Relaxed point defects in BaSiO3 (P212121)

Each is one defect in a periodic cell, named by the atoms that it adds and removes. Nearby atoms may have rearranged, and its site needn't be the most stable one. Unless it was free, the lattice is the bulk crystal's, which may come from another functional.

Fe in place of one Si atom (Ba16FeO48Si15, atomic moments summing to 3.8 μB), loosely relaxed in r2SCAN:
80
Lattice="9.1779 -5.6175 0 -9.1779 -5.6175 0 0 0 -12.4751" pbc="T T T"
O -3.128 -7.18 -11.904
O 6.059 -7.229 -11.94
O 1.455 -1.502 -11.917
O 1.503 -7.194 -11.782
Si -6.112 -7.331 -11.562
Si -1.485 -7.223 -11.564
O -1.126 -8.789 -11.501
Si 3.132 -7.323 -11.51
Si -1.5 -1.68 -11.544
O 3.441 -8.881 -11.266
O 3.309 -3.284 -11.337
O -1.161 -3.208 -11.193
Ba 1.049 -10.133 -10.704
Ba -3.529 -4.581 -10.671
Ba 5.639 -4.522 -10.748
Ba 1.015 -4.663 -10.536
O -5.75 -6.308 -10.384
O 3.504 -6.268 -10.362
O 7.961 -6.193 -10.418
O -1.241 -6.31 -10.267
O -3.387 -9.07 -8.357
O 1.178 -9.048 -8.301
O -3.422 -3.438 -8.316
O 1.193 -3.358 -8.281
Ba 3.561 -7.368 -7.991
Ba -5.637 -7.346 -7.989
Ba -1.054 -1.724 -8.025
Ba -1.05 -7.354 -7.924
O 1.22 -5.972 -7.55
O -7.987 -6.034 -7.419
O -3.403 -6.032 -7.382
O 5.78 -6.022 -7.357
Si 6.089 -4.463 -7.151
Si 1.506 -4.447 -7.151
Si 1.492 -10.105 -7.139
Si -3.099 -4.476 -7.142
O -1.469 -9.959 -6.775
O -6.062 -4.378 -6.773
O -1.471 -4.356 -6.805
O 3.118 -4.33 -6.761
O 0.821 -9.658 -5.682
O 0.813 -4.089 -5.686
O -3.765 -4.004 -5.692
O 5.418 -3.931 -5.722
Si -0.798 -9.549 -5.304
Si -5.389 -3.928 -5.316
Si -0.809 -3.921 -5.338
Si 3.809 -3.922 -5.302
O -1.071 -2.362 -5.076
O -1.09 -8.006 -4.984
O 3.47 -8.003 -5.032
O 3.455 -2.414 -4.902
Ba 5.837 -6.685 -4.457
Ba -3.352 -6.662 -4.43
Ba 1.26 -6.633 -4.423
Ba 1.231 -1.026 -4.382
O -5.681 -4.998 -4.164
O -1.182 -4.963 -4.188
O 3.566 -5.043 -4.191
O 8.052 -5.008 -4.167
O 1.149 -8.02 -2.144
O -3.502 -2.22 -2.076
O -3.456 -7.824 -2.044
O 1.096 -2.295 -2.019
O 1.144 -5.344 -1.928
Ba 3.392 -3.844 -1.856
Ba -1.261 -9.515 -1.78
Ba -5.803 -3.92 -1.756
Ba -1.266 -3.92 -1.777
O -8.092 -5.274 -1.339
O -3.52 -5.217 -1.214
O 5.684 -5.234 -1.212
Fe 0.879 -6.759 -1.006
Si -3.793 -6.761 -0.894
Si 5.372 -6.779 -0.915
Si 0.782 -1.17 -0.923
O -5.417 -6.886 -0.54
O 3.749 -6.869 -0.524
O -0.835 -1.26 -0.539
O -0.869 -6.448 -0.425

Fe in place of one Si atom (Ba16FeO48Si15, charge +2, atomic moments summing to 1.8 μB), loosely relaxed in r2SCAN:
80
Lattice="9.1779 -5.6175 0 -9.1779 -5.6175 0 0 0 -12.4751" pbc="T T T"
O 6.003 -7.209 -11.974
O -3.063 -7.18 -11.925
O 1.418 -7.197 -11.874
O 1.496 -1.506 -11.932
Si -6.053 -7.291 -11.599
Si -1.547 -1.69 -11.59
Si -1.477 -7.34 -11.502
Si 3.12 -7.326 -11.53
O -1.209 -3.243 -11.39
O 3.399 -3.241 -11.411
O -1.138 -8.879 -11.311
O 3.327 -8.87 -11.215
Ba -3.513 -4.568 -10.657
Ba 5.607 -4.578 -10.666
Ba 1.046 -4.44 -10.66
Ba 1.023 -10.32 -10.516
O -5.713 -6.287 -10.402
O -1.094 -6.255 -10.412
O 7.914 -6.294 -10.386
O 3.348 -6.226 -10.41
O -3.368 -9.005 -8.338
O -3.401 -3.42 -8.3
O 1.152 -3.391 -8.329
O 1.224 -8.971 -8.247
Ba -1.013 -7.354 -7.967
Ba 3.537 -7.396 -8.001
Ba -5.59 -7.293 -7.989
Ba -1.092 -1.706 -7.977
O -8.002 -5.992 -7.634
O -3.32 -6.016 -7.424
O 5.718 -5.984 -7.449
O 1.238 -5.96 -7.339
Si 1.505 -10.117 -7.162
Si 6.073 -4.446 -7.166
Si -3.067 -4.462 -7.129
Si 1.501 -4.387 -7.128
O -1.479 -10.03 -6.79
O -6.053 -4.49 -6.767
O 3.113 -4.187 -6.77
O -1.458 -4.281 -6.735
O 0.821 -9.778 -5.688
O -3.763 -4.052 -5.675
O 5.414 -3.961 -5.711
O 0.83 -3.913 -5.679
Si -0.8 -9.597 -5.332
Si -5.389 -3.984 -5.321
Si -0.78 -3.933 -5.258
Si 3.804 -3.92 -5.285
O 3.446 -8.052 -5.096
O -1.045 -8.032 -5.08
O -1.136 -2.452 -4.768
O 3.511 -2.444 -4.739
Ba 1.266 -6.667 -4.626
Ba -3.287 -6.702 -4.475
Ba 5.775 -6.685 -4.523
Ba 1.243 -1.062 -4.394
O -1.024 -5.087 -4.173
O 3.499 -5.089 -4.231
O 8.023 -5.008 -4.158
O -5.676 -5.018 -4.135
O 1.121 -7.873 -2.095
O 5.613 -7.797 -2.114
O -3.414 -7.821 -2.049
Ba 3.455 -3.703 -1.954
O 1.077 -2.266 -2.005
Ba -1.355 -3.684 -1.949
Ba -1.336 -9.649 -1.754
Ba -5.731 -4.016 -1.75
O -8.064 -5.233 -1.331
O 1.127 -5.228 -1.322
O -3.387 -5.208 -1.224
O 5.579 -5.206 -1.209
Fe 0.814 -6.775 -0.936
Si 5.301 -6.757 -0.942
Si -3.727 -6.739 -0.916
Si 0.789 -1.127 -0.912
O -0.851 -6.863 -0.586
O 3.675 -6.922 -0.555
O -5.355 -6.784 -0.559
O -0.84 -1.152 -0.533

Fe in place of one Si atom (Ba16FeO48Si15, charge -4, atomic moments summing to 3.5 μB), loosely relaxed in r2SCAN:
80
Lattice="9.1779 -5.6175 0 -9.1779 -5.6175 0 0 0 -12.4751" pbc="T T T"
O 6.092 -7.281 -11.968
O -3.185 -7.255 -11.87
O 1.469 -1.584 -11.801
Si -1.497 -7.209 -11.627
O 1.504 -7.259 -11.498
Si 3.114 -7.291 -11.464
Si -1.495 -1.666 -11.489
Si -6.104 -7.257 -11.404
O -1.181 -8.751 -11.272
O 3.542 -8.849 -11.341
Ba 5.641 -4.476 -10.884
Ba -3.5 -4.543 -10.765
O -1.198 -3.082 -10.799
O 3.392 -3.069 -10.756
Ba 1.097 -9.939 -10.738
Ba 1.051 -4.722 -10.619
O 7.933 -6.048 -10.494
O -1.287 -6.187 -10.393
O -5.791 -6.051 -10.388
O 3.682 -6.29 -10.323
O -3.33 -9.136 -8.414
O -3.497 -3.461 -8.325
O 1.225 -3.309 -8.264
O 1.178 -9.013 -8.244
Ba -5.643 -7.461 -8.154
Ba -1.044 -1.817 -8.179
Ba -1.051 -7.388 -8.108
Ba 3.54 -7.359 -7.987
O 1.178 -5.98 -7.791
O -3.424 -6.094 -7.542
O -7.993 -6.041 -7.498
O 5.818 -6.084 -7.397
Si -3.129 -4.552 -7.217
Si 1.48 -4.507 -7.246
Si 6.138 -4.53 -7.213
Si 1.489 -10.13 -7.146
O -1.501 -4.44 -6.911
O -1.431 -10.022 -6.812
O 3.1 -4.501 -6.818
O -6.072 -4.408 -6.778
O 0.751 -4.222 -5.795
O 5.437 -3.98 -5.813
O 0.824 -9.73 -5.676
O -3.775 -4.172 -5.734
Si -0.853 -3.98 -5.419
Si 3.822 -3.989 -5.405
Si -0.791 -9.566 -5.336
Si -5.376 -3.983 -5.327
O -1.123 -2.397 -5.3
O -1.119 -8.017 -5.099
O 3.568 -8.042 -5.058
O 3.458 -2.451 -5.145
Ba 1.203 -1.217 -4.526
Ba -3.388 -6.713 -4.448
Ba 1.279 -6.673 -4.437
Ba 5.887 -6.671 -4.384
O -1.358 -4.988 -4.296
O 3.658 -5.067 -4.249
O -5.706 -5.03 -4.164
O 8.036 -4.977 -4.163
O 1.145 -8.047 -2.31
O -3.54 -7.796 -2.081
O -3.609 -2.232 -2.088
O 1.307 -1.857 -2.062
Ba 3.127 -3.903 -1.885
Ba -1.117 -9.229 -1.767
Ba -1.05 -4.15 -1.737
Ba -5.936 -3.815 -1.743
Fe 1.069 -6.484 -1.302
O 5.792 -5.266 -1.238
O -3.628 -5.241 -1.127
Si -3.845 -6.804 -0.857
Si 5.368 -6.778 -0.913
O -8.215 -5.102 -0.85
Si 0.817 -1.08 -0.77
O -1 -6.718 -0.602
O 1.181 -4.74 -0.605
O 3.759 -6.778 -0.469
O -0.765 -1.497 -0.493
O -5.446 -7.034 -0.435

Fe in place of one Si atom (Ba16FeO48Si15, charge -3, atomic moments summing to 3.2 μB), loosely relaxed in r2SCAN:
80
Lattice="9.1779 -5.6175 0 -9.1779 -5.6175 0 0 0 -12.4751" pbc="T T T"
O 6.091 -7.279 -11.959
O -3.195 -7.258 -11.877
O 1.464 -1.66 -11.911
Si -1.504 -7.228 -11.638
Si -6.124 -7.295 -11.464
O 1.494 -7.3 -11.498
Si 3.102 -7.303 -11.46
Si -1.486 -1.689 -11.515
O 3.553 -8.85 -11.294
O -1.184 -8.779 -11.322
O -1.203 -3.121 -10.854
Ba 1.099 -9.975 -10.814
Ba 5.68 -4.5 -10.825
O 3.404 -3.111 -10.843
Ba -3.522 -4.567 -10.722
Ba 1.05 -4.741 -10.638
O 7.982 -6.087 -10.512
O -1.294 -6.229 -10.386
O -5.85 -6.101 -10.425
O 3.655 -6.271 -10.335
O -3.368 -9.109 -8.362
O 1.183 -9.049 -8.302
O -3.454 -3.442 -8.304
Ba -5.65 -7.455 -8.167
O 1.203 -3.333 -8.223
Ba -1.04 -1.8 -8.183
Ba -1.049 -7.412 -8.104
Ba 3.55 -7.364 -8.006
O 1.16 -5.991 -7.627
O -3.411 -6.073 -7.523
O 5.811 -6.077 -7.404
O -7.982 -6.048 -7.445
Si 1.497 -10.121 -7.164
Si -3.108 -4.534 -7.195
Si 1.48 -4.493 -7.169
Si 6.116 -4.524 -7.183
O -1.481 -4.418 -6.854
O -1.448 -10.019 -6.805
O 3.107 -4.467 -6.789
O -6.065 -4.388 -6.782
O 5.429 -4.016 -5.754
O 0.822 -9.672 -5.703
O -3.758 -4.142 -5.715
O 0.791 -4.146 -5.693
Si -0.837 -3.93 -5.39
Si 3.81 -3.942 -5.373
Si -0.8 -9.54 -5.346
Si -5.366 -3.952 -5.334
O -1.081 -2.353 -5.22
O -1.134 -7.993 -5.111
O 3.578 -8.008 -5.08
O 3.466 -2.393 -5.149
Ba -3.364 -6.677 -4.455
Ba 1.275 -6.729 -4.477
Ba 1.234 -1.046 -4.514
Ba 5.879 -6.647 -4.4
O -5.706 -4.991 -4.168
O 3.562 -4.981 -4.195
O 8.057 -4.954 -4.169
O -1.261 -4.908 -4.208
O 1.14 -8.043 -2.334
O 1.177 -2.086 -2.164
O -3.516 -7.767 -2.098
O 5.598 -7.806 -2.092
Ba -1.103 -9.246 -1.768
Ba 3.246 -3.94 -1.773
Ba -1.146 -4.169 -1.653
Ba -5.922 -3.791 -1.743
Fe 1.038 -6.479 -1.328
O 5.747 -5.229 -1.184
O -8.165 -5.234 -1.058
O -3.618 -5.222 -1.107
Si -3.838 -6.792 -0.864
Si 5.369 -6.764 -0.895
Si 0.795 -1.199 -0.886
O 1.174 -4.749 -0.667
O -1.016 -6.712 -0.606
O -5.446 -7.034 -0.483
O 3.755 -6.806 -0.469
O -0.796 -1.521 -0.538

Fe in place of one Si atom (Ba16FeO48Si15, charge -1, atomic moments summing to 4.7 μB), loosely relaxed in r2SCAN:
80
Lattice="9.1779 -5.6175 0 -9.1779 -5.6175 0 0 0 -12.4751" pbc="T T T"
O -3.194 -7.218 -11.884
O 6.067 -7.201 -11.944
O 1.45 -1.611 -11.936
O 1.508 -7.269 -11.694
Si -1.534 -7.266 -11.602
Si -6.119 -7.282 -11.526
Si 3.133 -7.307 -11.475
Si -1.499 -1.666 -11.541
O -1.201 -8.815 -11.33
O 3.511 -8.848 -11.219
O -1.204 -3.177 -11.094
O 3.386 -3.183 -11.137
Ba 1.073 -10.089 -10.765
Ba 5.656 -4.53 -10.752
Ba -3.527 -4.594 -10.668
Ba 1.059 -4.627 -10.741
O -5.831 -6.186 -10.395
O -1.23 -6.245 -10.399
O 7.987 -6.161 -10.441
O 3.532 -6.235 -10.345
O -3.402 -9.084 -8.327
O 1.195 -9.065 -8.326
O -3.384 -3.43 -8.288
O 1.2 -3.443 -8.314
Ba -5.653 -7.422 -8.074
Ba -1.042 -7.397 -8.058
Ba -1.027 -1.8 -8.095
Ba 3.566 -7.385 -8.002
O -3.407 -6.054 -7.507
O 1.191 -6.052 -7.501
O -7.991 -6.05 -7.423
O 5.821 -6.062 -7.422
Si 1.501 -10.119 -7.164
Si -3.086 -4.523 -7.161
Si 1.5 -4.516 -7.169
Si 6.102 -4.509 -7.158
O -1.459 -9.985 -6.789
O -1.465 -4.457 -6.781
O -6.056 -4.398 -6.784
O 3.121 -4.434 -6.783
O 0.83 -9.641 -5.711
O -3.757 -4.116 -5.694
O 0.823 -4.09 -5.706
O 5.418 -4.062 -5.704
Si -0.79 -9.546 -5.33
Si -5.375 -3.951 -5.331
Si -0.797 -3.951 -5.338
Si 3.796 -3.953 -5.336
O 3.54 -8.007 -5.084
O -1.097 -2.391 -5.129
O 3.488 -2.4 -5.083
O -1.116 -8.004 -5.039
Ba -3.358 -6.674 -4.46
Ba 1.268 -6.704 -4.529
Ba 1.24 -1.054 -4.513
Ba 5.867 -6.667 -4.433
O -5.713 -4.982 -4.156
O 3.49 -4.989 -4.158
O 8.084 -4.988 -4.171
O -1.121 -4.96 -4.14
O 1.167 -7.93 -2.307
O -3.509 -7.758 -2.075
O -3.536 -2.196 -2.08
O 1.147 -2.086 -2.136
Ba -1.21 -9.381 -1.798
Ba -5.868 -3.856 -1.756
Ba 3.346 -3.812 -1.797
Ba -1.234 -3.94 -1.705
O 5.689 -5.212 -1.217
O -8.136 -5.172 -1.099
O -3.539 -5.183 -1.122
O 1.161 -4.92 -1.077
Fe 0.898 -6.72 -0.962
Si 5.365 -6.754 -0.912
Si -3.823 -6.741 -0.877
Si 0.786 -1.128 -0.91
O -0.987 -6.769 -0.59
O -0.824 -1.347 -0.551
O -5.448 -6.881 -0.521
O 3.747 -6.845 -0.497

Fe in place of one Si atom (Ba16FeO48Si15, charge +1, atomic moments summing to 0.9 μB), loosely relaxed in r2SCAN:
80
Lattice="9.1779 -5.6175 0 -9.1779 -5.6175 0 0 0 -12.4751" pbc="T T T"
O 6.018 -7.193 -11.959
O -3.06 -7.197 -11.937
O 1.489 -1.502 -11.939
O 1.412 -7.206 -11.843
Si -6.066 -7.294 -11.592
Si -1.535 -1.679 -11.584
Si -1.443 -7.316 -11.533
Si 3.079 -7.325 -11.528
O -1.202 -3.235 -11.387
O 3.382 -3.243 -11.395
O -1.151 -8.863 -11.264
O 3.352 -8.87 -11.221
Ba -3.515 -4.586 -10.686
Ba 5.615 -4.558 -10.693
Ba 1.045 -4.519 -10.682
Ba 1.03 -10.262 -10.582
O -5.725 -6.292 -10.393
O 7.935 -6.289 -10.378
O -1.142 -6.24 -10.394
O 3.38 -6.24 -10.398
O -3.391 -9.035 -8.332
O 1.208 -9.007 -8.266
O -3.401 -3.443 -8.317
O 1.145 -3.425 -8.341
Ba -1.027 -7.371 -7.999
Ba 3.535 -7.402 -8.014
Ba -5.62 -7.327 -7.995
Ba -1.082 -1.73 -7.973
O -8.002 -6.019 -7.56
O -3.355 -6.033 -7.414
O 1.234 -5.994 -7.363
O 5.725 -6.009 -7.413
Si 1.497 -10.122 -7.153
Si 6.065 -4.464 -7.153
Si -3.079 -4.478 -7.138
Si 1.496 -4.425 -7.144
O -1.486 -10.022 -6.78
O -6.06 -4.464 -6.764
O -1.465 -4.33 -6.753
O 3.107 -4.221 -6.772
O 0.813 -9.749 -5.683
O -3.766 -4.041 -5.686
O 0.826 -3.961 -5.689
O 5.406 -3.968 -5.701
Si -0.807 -9.575 -5.325
Si -5.389 -3.968 -5.318
Si -0.789 -3.929 -5.286
Si 3.792 -3.923 -5.289
O -1.062 -8.011 -5.081
O 3.453 -8.038 -5.078
O -1.123 -2.415 -4.886
O 3.494 -2.434 -4.777
Ba 1.265 -6.665 -4.616
Ba -3.309 -6.678 -4.475
Ba 5.792 -6.681 -4.496
Ba 1.236 -1.041 -4.405
O 3.497 -5.074 -4.213
O -1.053 -5.041 -4.163
O -5.675 -5.007 -4.136
O 8.02 -4.974 -4.14
O 1.123 -7.899 -2.13
O -3.445 -7.81 -2.069
O -3.537 -2.185 -2.092
O 1.064 -2.242 -2.028
Ba -1.321 -3.755 -1.867
Ba 3.427 -3.718 -1.916
Ba -1.309 -9.575 -1.728
Ba -5.753 -3.971 -1.743
O -8.067 -5.222 -1.321
O 1.146 -5.18 -1.294
O -3.418 -5.205 -1.218
O 5.594 -5.207 -1.213
Fe 0.872 -6.761 -0.979
Si 5.31 -6.756 -0.927
Si -3.732 -6.744 -0.911
Si 0.785 -1.119 -0.919
O -0.833 -6.857 -0.574
O 3.688 -6.914 -0.543
O -5.364 -6.795 -0.55
O -0.84 -1.145 -0.532

Ni in place of one Si atom (Ba16NiO48Si15, charge -2, atomic moments summing to 1.9 μB), loosely relaxed in r2SCAN:
80
Lattice="9.1779 -5.6175 0 -9.1779 -5.6175 0 0 0 -12.4751" pbc="T T T"
O 6.071 -7.233 -11.956
O -3.186 -7.232 -11.892
O 1.456 -1.629 -11.929
Si -1.511 -7.232 -11.619
O 1.499 -7.22 -11.599
Si -6.12 -7.276 -11.505
Si 3.115 -7.284 -11.467
Si -1.502 -1.672 -11.532
O -1.195 -8.778 -11.288
O 3.51 -8.837 -11.261
O -1.213 -3.147 -10.988
O 3.404 -3.147 -11.037
Ba 1.077 -10.021 -10.788
Ba 1.05 -4.67 -10.762
Ba 5.67 -4.515 -10.765
Ba -3.532 -4.567 -10.685
O 7.986 -6.118 -10.484
O -1.274 -6.208 -10.397
O -5.844 -6.141 -10.41
O 3.612 -6.246 -10.335
O -3.408 -9.101 -8.323
O 1.196 -9.067 -8.326
O -3.401 -3.444 -8.291
O 1.203 -3.424 -8.293
Ba -1.031 -1.822 -8.156
Ba -5.655 -7.45 -8.122
Ba -1.044 -7.405 -8.11
Ba 3.568 -7.374 -8.018
O -3.41 -6.071 -7.505
O 1.175 -6.054 -7.505
O -7.991 -6.057 -7.433
O 5.827 -6.085 -7.414
Si 1.501 -10.127 -7.172
Si -3.088 -4.538 -7.17
Si 1.492 -4.521 -7.172
Si 6.101 -4.53 -7.16
O -1.46 -9.998 -6.797
O -1.468 -4.456 -6.792
O 3.116 -4.463 -6.782
O -6.057 -4.403 -6.79
O 0.826 -9.649 -5.72
O -3.755 -4.129 -5.701
O 0.821 -4.097 -5.705
O 5.416 -4.078 -5.706
Si -0.794 -9.542 -5.341
Si -5.373 -3.95 -5.341
Si 3.792 -3.953 -5.345
Si -0.801 -3.947 -5.348
O -1.095 -2.384 -5.152
O -1.127 -7.998 -5.08
O 3.556 -8.003 -5.111
O 3.49 -2.391 -5.137
Ba -3.351 -6.673 -4.467
Ba 1.266 -6.734 -4.497
Ba 1.238 -1.048 -4.525
Ba 5.877 -6.666 -4.417
O -5.71 -4.982 -4.166
O 8.075 -4.975 -4.176
O -1.133 -4.953 -4.15
O 3.483 -4.966 -4.15
O 1.156 -8.013 -2.391
O 1.161 -2.071 -2.152
O 5.609 -7.8 -2.088
O -3.518 -7.743 -2.087
Ba -1.149 -9.286 -1.808
Ba -5.913 -3.811 -1.765
Ba -1.157 -4.066 -1.662
Ba 3.28 -3.885 -1.742
O 5.723 -5.211 -1.193
O -8.165 -5.19 -1.066
O -3.569 -5.177 -1.105
Ni 0.965 -6.759 -1.013
Si -3.826 -6.742 -0.873
Si 5.358 -6.749 -0.907
O 1.157 -4.835 -0.891
Si 0.783 -1.151 -0.9
O -0.973 -6.745 -0.592
O -5.447 -6.917 -0.509
O 3.739 -6.81 -0.489
O -0.817 -1.431 -0.549

Ni in place of one Si atom (Ba16NiO48Si15, atomic moments summing to 3.7 μB), loosely relaxed in r2SCAN:
80
Lattice="9.1779 -5.6175 0 -9.1779 -5.6175 0 0 0 -12.4751" pbc="T T T"
O -3.145 -7.201 -11.909
O 6.051 -7.184 -11.942
O 1.459 -1.554 -11.932
O 1.461 -7.255 -11.773
Si -6.102 -7.297 -11.559
Si -1.494 -7.288 -11.59
Si -1.508 -1.675 -11.559
Si 3.098 -7.321 -11.52
O 3.452 -8.866 -11.256
O -1.195 -8.843 -11.322
O 3.378 -3.232 -11.304
O -1.2 -3.218 -11.248
Ba 1.055 -10.144 -10.734
Ba -3.527 -4.601 -10.671
Ba 1.051 -4.619 -10.692
Ba 5.635 -4.55 -10.716
O -5.787 -6.262 -10.379
O -1.194 -6.255 -10.401
O 3.46 -6.256 -10.375
O 7.978 -6.227 -10.405
O -3.402 -9.067 -8.317
O 1.192 -9.072 -8.318
O -3.391 -3.437 -8.302
O 1.19 -3.439 -8.331
Ba -5.64 -7.377 -8.015
Ba -1.048 -7.397 -8.048
Ba 3.561 -7.394 -8.022
Ba -1.045 -1.769 -8.036
O -3.384 -6.043 -7.453
O -7.991 -6.05 -7.402
O 1.201 -6.038 -7.44
O 5.791 -6.046 -7.416
Si 1.501 -4.486 -7.164
Si 1.499 -10.117 -7.146
Si -3.08 -4.5 -7.147
Si 6.089 -4.495 -7.147
O -1.468 -9.992 -6.772
O -6.055 -4.4 -6.776
O -1.462 -4.398 -6.767
O 3.12 -4.372 -6.781
O 0.827 -9.643 -5.694
O -3.756 -4.071 -5.687
O 0.831 -4.04 -5.704
O 5.414 -4.038 -5.692
Si -0.795 -9.544 -5.316
Si -5.378 -3.943 -5.324
Si -0.787 -3.933 -5.315
Si 3.793 -3.941 -5.32
O 3.512 -8.005 -5.069
O -1.101 -7.995 -5.034
O -1.097 -2.387 -5.039
O 3.492 -2.4 -4.998
Ba 1.266 -6.676 -4.594
Ba -3.336 -6.664 -4.459
Ba 1.241 -1.036 -4.452
Ba 5.845 -6.66 -4.446
O 3.481 -5.008 -4.168
O -5.693 -4.981 -4.148
O -1.084 -4.98 -4.14
O 8.073 -4.974 -4.148
O 1.153 -7.907 -2.231
O -3.5 -7.784 -2.07
O -3.515 -2.207 -2.073
O 1.11 -2.17 -2.083
Ba 3.414 -3.766 -1.829
Ba -1.266 -9.465 -1.742
Ba -5.8 -3.917 -1.726
Ba -1.286 -3.857 -1.75
O -8.103 -5.189 -1.203
O -3.487 -5.19 -1.187
O 5.665 -5.218 -1.24
O 1.171 -5.04 -1.149
Ni 0.878 -6.732 -0.997
Si 5.353 -6.758 -0.917
Si -3.792 -6.736 -0.892
Si 0.786 -1.123 -0.916
O -0.944 -6.8 -0.599
O 3.73 -6.864 -0.529
O -5.421 -6.822 -0.534
O -0.835 -1.249 -0.548

Ni in place of one Si atom (Ba16NiO48Si15, charge +2), loosely relaxed in r2SCAN:
80
Lattice="9.1779 -5.6175 0 -9.1779 -5.6175 0 0 0 -12.4751" pbc="T T T"
O 6.037 -7.315 -11.971
O -2.959 -7.232 -11.975
O -0.543 -8.316 -11.942
O 1.514 -1.361 -11.91
Si -6.052 -7.258 -11.587
Si -1.393 -6.923 -11.6
O 1.521 -6.691 -11.621
Si 3.089 -7.231 -11.52
Si -1.548 -1.543 -11.516
O 3.192 -8.827 -11.383
O 3.306 -3.209 -11.323
O -1.197 -2.921 -10.78
Ba 5.484 -4.517 -10.678
Ba -3.583 -4.404 -10.651
O 7.846 -5.869 -10.583
Ba 0.965 -4.364 -10.57
Ba 1.104 -10.238 -10.446
O -5.647 -6.222 -10.436
O 3.592 -6.316 -10.307
O -1.315 -6.207 -10.198
O -3.409 -8.98 -8.36
O -3.543 -3.416 -8.266
O 1.163 -3.234 -8.262
Ba -1.12 -1.663 -8.174
O 1.241 -8.85 -8.121
Ba -5.592 -7.251 -8.02
O -8.019 -5.882 -7.959
Ba -1.052 -7.3 -7.871
Ba 3.481 -7.316 -7.898
O 5.699 -5.965 -7.45
O 1.174 -5.834 -7.394
O -3.308 -5.98 -7.297
Si 1.486 -10.134 -7.188
Si 6.044 -4.422 -7.188
Si -3.117 -4.403 -7.078
Si 1.474 -4.284 -7.103
O -1.502 -9.993 -6.861
O -6.089 -4.612 -6.732
O -1.52 -4.074 -6.728
O 3.087 -4.13 -6.737
O 0.768 -10.008 -5.703
O 5.405 -3.913 -5.732
O -3.82 -4.004 -5.625
O 0.795 -3.857 -5.644
Si -0.834 -9.705 -5.366
Si -5.453 -4.046 -5.293
Si 3.807 -3.938 -5.256
Si -0.816 -3.908 -5.233
O 3.314 -8.133 -5.079
O -1.019 -8.15 -5.018
Ba 1.194 -6.681 -4.708
Ba 5.727 -6.799 -4.568
O 3.501 -2.517 -4.583
Ba -3.308 -6.752 -4.478
O -1.149 -2.518 -4.517
O -1.075 -5.17 -4.275
O 3.535 -5.168 -4.264
O 7.903 -5.144 -4.252
Ba 1.242 -1.127 -4.231
O -5.68 -5.089 -4.105
O 0.996 -8.179 -2.106
O -3.378 -7.876 -2.061
O 1.548 -6.86 -2.069
O -3.595 -2.201 -2.107
Ba -1.398 -3.771 -2
Ba -1.348 -9.778 -1.895
Ba 3.495 -3.846 -1.927
Ba -5.751 -4.017 -1.752
O 1.11 -2.592 -1.825
O -8.102 -5.51 -1.66
O -3.419 -5.249 -1.214
O 5.681 -5.243 -1.138
Si -3.71 -6.797 -0.931
Si 5.329 -6.789 -0.91
Si 0.798 -1.293 -0.928
Ni 0.601 -7.326 -0.558
O -5.33 -6.891 -0.568
O 3.728 -6.811 -0.502
O -0.819 -1.345 -0.523
O -0.637 -5.99 -0.296

Ni in place of one Si atom (Ba16NiO48Si15, charge -4), loosely relaxed in r2SCAN:
80
Lattice="9.1779 -5.6175 0 -9.1779 -5.6175 0 0 0 -12.4751" pbc="T T T"
O 6.1 -7.336 -11.928
O 1.448 -1.682 -11.948
O -3.254 -7.251 -11.813
Si -1.556 -7.188 -11.573
Si -6.142 -7.278 -11.502
Si -1.477 -1.682 -11.525
O 1.458 -7.41 -11.354
O -1.207 -8.738 -11.282
Si 3.052 -7.337 -11.229
Ba 5.642 -4.456 -10.87
O -1.158 -3.106 -10.867
Ba 1.062 -4.763 -10.761
O 3.383 -3.042 -10.776
Ba 1.072 -9.962 -10.726
Ba -3.526 -4.506 -10.731
O 3.546 -8.69 -10.482
O 7.966 -6.073 -10.52
O -5.877 -6.032 -10.522
O 3.547 -6.05 -10.37
O -1.347 -6.192 -10.319
O -3.296 -9.102 -8.391
Ba -5.638 -7.46 -8.277
O -3.359 -3.428 -8.275
O 1.173 -3.349 -8.297
O 1.128 -9.035 -8.228
Ba -1.049 -1.835 -8.226
Ba -1.017 -7.386 -8.088
Ba 3.574 -7.408 -8.086
O -3.431 -6.087 -7.58
O 1.219 -5.993 -7.593
O -7.962 -6.063 -7.503
O 5.805 -6.066 -7.429
Si 1.496 -10.144 -7.153
Si -3.071 -4.573 -7.211
Si 1.5 -4.469 -7.217
Si 6.153 -4.523 -7.212
O -1.445 -4.528 -6.854
O 3.132 -4.348 -6.873
O -1.418 -10.072 -6.791
O -6.057 -4.407 -6.812
O 5.46 -3.961 -5.805
O 0.838 -9.769 -5.664
O -3.732 -4.212 -5.73
O 0.82 -4.082 -5.735
Si -5.34 -4.008 -5.365
Si -0.817 -3.95 -5.419
Si 3.844 -3.941 -5.43
Si -0.787 -9.572 -5.329
O -1.119 -2.377 -5.295
O -1.102 -8.012 -5.152
O 3.617 -8.075 -5.067
O 3.489 -2.424 -5.057
Ba 1.227 -1.114 -4.596
Ba -3.333 -6.715 -4.469
Ba 1.323 -6.704 -4.537
Ba 5.866 -6.66 -4.377
O 3.61 -5.062 -4.332
O -5.69 -5.073 -4.225
O -1.215 -4.91 -4.216
O 8.03 -4.941 -4.126
O 1.143 -8.049 -2.447
O 1.154 -1.959 -2.207
O 5.56 -7.811 -2.086
O -3.442 -7.693 -2.078
Ba 3.231 -3.899 -1.943
Ba -6.002 -3.789 -1.899
Ba -0.977 -9.053 -1.73
Ni 1.211 -6.321 -1.697
Ba -1.084 -4.252 -1.634
O 5.422 -5.304 -1.047
O -8.173 -5.17 -0.966
O -3.686 -5.178 -1.007
Si 0.772 -1.141 -0.888
Si 5.25 -6.884 -0.814
Si -3.836 -6.765 -0.825
O 1.249 -4.707 -0.782
O -0.816 -1.478 -0.555
O -5.45 -7.089 -0.521
O -1.09 -6.627 -0.519
O 3.736 -7.29 -0.281
